Relaxed crystal structures

Zr5Te6 (P-3m1), relaxed in r2SCAN+rVV10:
{"group": "P-3m1", "cell": {"a": 11.762, "c": 7.112}, "sites": [["Zr", "1a", 0, 0, 0], ["Zr", "2d", "1/3", "2/3", 0.4886], ["Zr", "6g", 0.2976, 0, 0], ["Zr", "6h", 0.3634, 0, 0.5], ["Te", "6i", 0.1068, 0.8932, 0.2898], ["Te", "6i", 0.2245, 0.7755, 0.7545], ["Te", "6i", 0.4411, 0.5589, 0.2083]]}

ZrTe (P-6m2), relaxed in r2SCAN+rVV10:
{"group": "P-6m2", "cell": {"a": 3.786, "c": 3.865}, "sites": [["Zr", "1a", 0, 0, 0], ["Te", "1d", "1/3", "2/3", 0.5]]}

Zr5Te4 (I4/m), relaxed in r2SCAN+rVV10:
{"group": "I4/m", "cell": {"a": 10.81, "c": 3.86}, "sites": [["Zr", "2a", 0, 0, 0], ["Zr", "8h", 0.3091, 0.3684, 0], ["Te", "8h", 0.052, 0.2811, 0]]}

ZrRuTe (F-43m), relaxed in r2SCAN+rVV10:
{"group": "F-43m", "cell": {"a": 6.273}, "sites": [["Zr", "4a", 0, 0, 0], ["Te", "4b", 0.5, 0.5, 0.5], ["Ru", "4c", 0.25, 0.25, 0.25]]}

Zr2NbTe3 (P-62m), relaxed in r2SCAN+rVV10:
{"group": "P-62m", "cell": {"a": 6.505, "c": 3.786}, "sites": [["Nb", "1a", 0, 0, 0], ["Zr", "2c", "1/3", "2/3", 0], ["Te", "3g", 0.3267, 0, 0.5]]}

NbTe (P-6m2), relaxed in r2SCAN+rVV10:
{"group": "P-6m2", "cell": {"a": 3.671, "c": 3.676}, "sites": [["Nb", "1a", 0, 0, 0], ["Te", "1d", "1/3", "2/3", 0.5]]}

ZrTe (Pnma), relaxed in r2SCAN+rVV10:
{"group": "Pnma", "cell": {"a": 7.417, "b": 3.791, "c": 6.966}, "sites": [["Zr", "4c", 0.0079, 0.25, 0.1881], ["Te", "4c", 0.2083, 0.25, 0.5744]]}

ZrTiTe2 (P-6m2), relaxed in r2SCAN+rVV10:
{"group": "P-6m2", "cell": {"a": 3.723, "c": 7.502}, "sites": [["Zr", "1a", 0, 0, 0], ["Ti", "1b", 0, 0, 0.5], ["Te", "2h", "1/3", "2/3", 0.2625]]}

ScZrTe2 (P-3m1), relaxed in r2SCAN:
{"group": "P-3m1", "cell": {"a": 3.881, "c": 7.589}, "sites": [["Zr", "1a", 0, 0, 0], ["Sc", "1b", 0, 0, 0.5], ["Te", "2d", "1/3", "2/3", 0.2525]]}

Sc2Zr3Te6 (P-3m1), relaxed in r2SCAN+rVV10:
{"group": "P-3m1", "cell": {"a": 12.011, "c": 6.925}, "sites": [["Zr", "1a", 0, 0, 0], ["Zr", "2d", "1/3", "2/3", 0.4938], ["Sc", "6g", 0.316, 0, 0], ["Zr", "6h", 0.3575, 0, 0.5], ["Te", "6i", 0.1082, 0.8918, 0.2735], ["Te", "6i", 0.2245, 0.7755, 0.7558], ["Te", "6i", 0.4395, 0.5605, 0.2172]]}

Zr3Te4 (P63/m), relaxed in r2SCAN+rVV10:
{"group": "P6_3/m", "cell": {"a": 11.054, "c": 3.972}, "sites": [["Zr", "6h", 0.4906, 0.1266, 0.25], ["Te", "6h", 0.3441, 0.291, 0.25], ["Te", "2c", "1/3", "2/3", 0.25]]}
